Relaxed structures: GaAs0.9375P0.0625/Al0.5625Ga0.4375As0.9375P0.0625 on GaAs(001)

Each layer is strained to the substrate's lattice, and an alloy is one quasirandom cell.

A superlattice of the two layers (Al14As46Ga34P2), relaxed in r2SCAN:
96
Lattice="7.9917 0 0 0 7.9917 0 0 0 33.8025" pbc="T T T"
Ga 0.003 0.001 0.695
Ga 0.002 3.995 0.698
Ga 3.994 3.997 0.701
Ga 3.993 7.991 0.697
As 1.996 0.002 2.11
As 5.996 0 2.105
As 1.996 3.994 2.111
As 5.996 3.995 2.108
Ga 1.995 1.998 3.522
Ga 5.997 1.997 3.519
Ga 1.997 5.994 3.516
Ga 5.995 5.994 3.515
As -0.001 1.998 4.943
As 3.996 1.998 4.925
As 0 5.994 4.926
As 3.996 5.994 4.923
Ga 3.996 0 6.333
Ga 0 4.006 6.347
Ga 3.996 3.996 6.333
Ga 0 7.982 6.347
As 2.006 4.004 7.751
As 5.986 4.004 7.751
As 2.006 7.983 7.751
As 5.986 7.983 7.751
Ga 2 1.998 9.146
Ga 5.991 1.998 9.146
Ga 2.043 5.994 9.18
Ga 5.948 5.994 9.179
As 0 5.994 10.547
P 3.996 5.994 10.546
As 0 1.997 10.553
As 3.996 1.997 10.553
Ga 3.996 4.044 11.914
Ga 3.997 7.943 11.915
Ga -0.001 4 11.957
Ga -0.001 7.988 11.958
As 2.01 4.006 13.344
As 5.982 4.006 13.347
As 2.01 7.981 13.346
As 5.982 7.981 13.349
Ga 2.011 1.998 14.744
Ga 5.982 1.999 14.748
Ga 1.999 5.993 14.766
Ga 5.993 5.992 14.77
As 0.004 2 16.153
As 3.993 1.999 16.176
As 0.002 5.991 16.178
As 3.994 5.992 16.181
Al 0.001 0.004 17.57
Ga 3.995 0 17.588
Al 0.004 3.991 17.579
Ga 3.991 3.996 17.595
As 1.992 0.005 18.994
As 6.001 0.003 18.99
As 1.993 3.99 19.015
As 5.999 3.993 18.995
Al 2 1.985 20.427
Al 5.993 1.996 20.406
Ga 1.999 6.005 20.418
Al 5.995 5.996 20.397
As 4.005 1.992 21.828
As 7.983 1.988 21.829
As 4.007 5.999 21.823
As 7.981 6.003 21.827
Al 3.998 3.998 23.226
Al 7.989 3.998 23.223
Ga 4.038 7.989 23.256
Al 7.947 7.99 23.258
As 1.998 0 24.626
P 5.993 0.001 24.627
As 1.998 3.996 24.629
As 5.993 3.997 24.631
Ga 2.001 1.995 26.042
Al 5.994 1.954 25.996
Ga 2 5.997 26.04
Ga 5.992 6.042 26
As 4.009 1.989 27.433
As 7.979 1.988 27.431
As 4.005 6.004 27.434
As 7.981 6.004 27.434
Al 0 0 28.85
Ga 4.005 3.997 28.839
Al 7.981 3.996 28.83
Ga 3.994 0 28.858
As 1.994 3.994 30.243
As 1.994 0.003 30.267
As 5.997 0.001 30.268
As 5.997 3.995 30.263
Al 2.003 2.004 31.675
Al 5.99 1.999 31.678
Ga 1.998 5.989 31.67
Al 5.994 5.993 31.67
As 0.002 2 33.079
As 3.995 2 33.086
As 3.997 5.992 33.085
As 7.991 5.992 33.083
